Relaxed surfaces of LaNi2As2 (I4/mmm)

Miller indices refer to the conventional cell with roughly a = 4.1 Å, c = 10.2 Å. A slab's termination, or an adsorbate's site, needn't be the most stable one. Unless it was free, the lattice is the bulk crystal's, which may come from another functional.

A (103) slab (6 As, 3 La and 6 Ni atoms), relaxed in RPBE with the first 5 atoms held:
15
Lattice="4.1586 0 0 -2.0793 8.1376 0 0 0 22.3165" pbc="T T F"
Ni 0 6.628 10.491
As 0 4.267 10.911
La 2.079 1.762 11.158
As 2.079 7.394 11.406
Ni 2.079 5.034 11.826
As 0 7.361 8.196
Ni 2.08 1.603 8.375
As 0 2.622 8.487
La 2.08 5.063 8.605
Ni 0.001 0.161 9.031
Ni -0.001 3.363 13.285
La 0 6.599 13.711
As 0 0.902 13.83
Ni 2.079 1.921 13.942
As 2.079 4.301 14.12

A (103) slab (6 As, 3 La and 6 Ni atoms), relaxed in RPBE with the first 8 atoms held:
15
Lattice="4.1586 0 0 -2.0793 8.1376 0 0 0 22.3165" pbc="T T F"
As 0 7.361 6.946
Ni 2.08 1.603 7.125
As 0 2.622 7.237
La 2.08 5.063 7.355
Ni 0.001 0.161 7.781
Ni 0 6.628 9.241
As 0 4.267 9.661
La 2.079 1.762 9.908
As 2.079 7.428 10.087
Ni 2.079 5.063 10.465
Ni -0.001 3.308 12.047
La 0 6.573 12.414
As -0.001 0.874 12.585
Ni 2.079 1.886 12.694
As 2.079 4.286 12.779

A (103) slab with H added as an adsorbate (12 As, 1 H, 6 La and 12 Ni atoms), relaxed in RPBE with the first 16 atoms held:
31
Lattice="8.3172 0 0 -2.0793 8.1376 0 0 0 22.3165" pbc="T T F"
As 0 7.361 6.946
As 4.159 7.361 6.946
Ni 2.08 1.603 7.125
Ni 6.238 1.603 7.125
As 0 2.622 7.237
As 4.159 2.622 7.237
La 2.08 5.063 7.355
La 6.238 5.063 7.355
Ni 0.001 0.161 7.781
Ni 4.159 0.161 7.781
Ni 0 6.628 9.241
Ni 4.159 6.628 9.241
As 0 4.267 9.661
As 4.159 4.267 9.661
La 2.079 1.762 9.908
La 6.238 1.762 9.908
As 2.077 7.417 10.078
As 6.241 7.459 10.076
Ni 6.239 5.105 10.434
Ni 2.081 5.04 10.497
Ni 4.118 3.275 12.034
Ni 0.026 3.273 12.05
La 4.151 6.554 12.409
As -0.04 0.876 12.513
As 4.187 0.88 12.513
La 0.004 6.593 12.464
Ni 6.231 1.912 12.696
As 6.238 4.286 12.73
As 2.07 4.234 12.81
Ni 2.072 1.766 12.991
H 2.08 0.575 13.964

A (103) slab with H added as an adsorbate (12 As, 1 H, 6 La and 12 Ni atoms), relaxed in RPBE with the first 16 atoms held:
31
Lattice="8.3172 0 0 -2.0793 8.1376 0 0 0 22.3165" pbc="T T F"
As 0 7.361 6.946
As 4.159 7.361 6.946
Ni 2.08 1.603 7.125
Ni 6.238 1.603 7.125
As 0 2.622 7.237
As 4.159 2.622 7.237
La 2.08 5.063 7.355
La 6.238 5.063 7.355
Ni 0.001 0.161 7.781
Ni 4.159 0.161 7.781
Ni 0 6.628 9.241
Ni 4.159 6.628 9.241
As 0 4.267 9.661
As 4.159 4.267 9.661
La 2.079 1.762 9.908
La 6.238 1.762 9.908
As 2.079 7.428 10.084
As 6.231 7.462 10.072
Ni 6.232 5.092 10.421
Ni 2.094 5.049 10.466
Ni 4.121 3.231 12.008
La -0.003 6.475 12.392
La 4.108 6.515 12.418
As -0.024 0.694 12.627
As 4.136 0.797 12.569
Ni 2.038 1.762 12.695
Ni -0.077 3.162 12.742
As 6.159 4.281 12.725
As 2.038 4.193 12.774
Ni 6.207 1.804 12.883
H 7.344 2.454 13.863

A (103) slab with S added as an adsorbate (12 As, 6 La, 12 Ni and 1 S atoms), relaxed in RPBE with the first 16 atoms held:
31
Lattice="8.3172 0 0 -2.0793 8.1376 0 0 0 22.3165" pbc="T T F"
As 0 7.361 6.946
As 4.159 7.361 6.946
Ni 2.08 1.603 7.125
Ni 6.238 1.603 7.125
As 0 2.622 7.237
As 4.159 2.622 7.237
La 2.08 5.063 7.355
La 6.238 5.063 7.355
Ni 0.001 0.161 7.781
Ni 4.159 0.161 7.781
Ni 0 6.628 9.241
Ni 4.159 6.628 9.241
As 0 4.267 9.661
As 4.159 4.267 9.661
La 2.079 1.762 9.908
La 6.238 1.762 9.908
As 2.079 7.434 10.111
As 6.238 7.413 10.084
Ni 2.084 5.085 10.509
Ni 6.239 5.067 10.499
Ni -0.035 3.306 12.026
Ni 4.177 3.335 11.996
As 4.168 0.951 12.477
La 0.025 6.605 12.541
La 4.122 6.623 12.544
As -0.023 0.872 12.576
Ni 2.062 1.833 12.728
Ni 6.242 1.934 12.701
As 2.071 4.157 12.711
As 6.231 4.33 12.817
S 2.079 5.792 14.389

A (103) slab with S added as an adsorbate (12 As, 6 La, 12 Ni and 1 S atoms), relaxed in RPBE with the first 16 atoms held:
31
Lattice="8.3172 0 0 -2.0793 8.1376 0 0 0 22.3165" pbc="T T F"
As 0 7.361 6.946
As 4.159 7.361 6.946
Ni 2.08 1.603 7.125
Ni 6.238 1.603 7.125
As 0 2.622 7.237
As 4.159 2.622 7.237
La 2.08 5.063 7.355
La 6.238 5.063 7.355
Ni 0.001 0.161 7.781
Ni 4.159 0.161 7.781
Ni 0 6.628 9.241
Ni 4.159 6.628 9.241
As 0 4.267 9.661
As 4.159 4.267 9.661
La 2.079 1.762 9.908
La 6.238 1.762 9.908
As 2.08 7.433 10.088
As 6.238 7.395 10.107
Ni 6.243 5.025 10.518
Ni 2.071 5.08 10.531
Ni -0.009 3.413 11.976
Ni 4.18 3.498 12.041
As -0.008 0.929 12.469
As 4.171 1.107 12.611
Ni 2.067 1.966 12.62
La 0.052 6.655 12.555
La 4.116 6.68 12.554
Ni 6.257 2.025 12.661
As 2.078 4.291 12.817
As 6.251 4.39 12.868
S 2.085 7.638 14.358

A (103) slab (12 As, 6 La and 12 Ni atoms), relaxed in RPBE with the first 16 atoms held:
30
Lattice="8.3172 0 0 -2.0793 8.1376 0 0 0 22.3165" pbc="T T F"
As 0 7.361 6.946
As 4.159 7.361 6.946
Ni 2.08 1.603 7.125
Ni 6.238 1.603 7.125
As 0 2.622 7.237
As 4.159 2.622 7.237
La 2.08 5.063 7.355
La 6.238 5.063 7.355
Ni 0.001 0.161 7.781
Ni 4.159 0.161 7.781
Ni 0 6.628 9.241
Ni 4.159 6.628 9.241
As 0 4.267 9.661
As 4.159 4.267 9.661
La 2.079 1.762 9.908
La 6.238 1.762 9.908
As 2.079 7.425 10.09
As 6.238 7.425 10.09
Ni 2.08 5.061 10.464
Ni 6.238 5.061 10.464
Ni -0.003 3.312 12.048
Ni 4.156 3.312 12.048
La -0.001 6.576 12.417
La 4.157 6.576 12.417
As -0.002 0.874 12.592
As 4.156 0.874 12.592
Ni 2.077 1.889 12.696
Ni 6.235 1.889 12.696
As 2.077 4.29 12.783
As 6.235 4.29 12.783
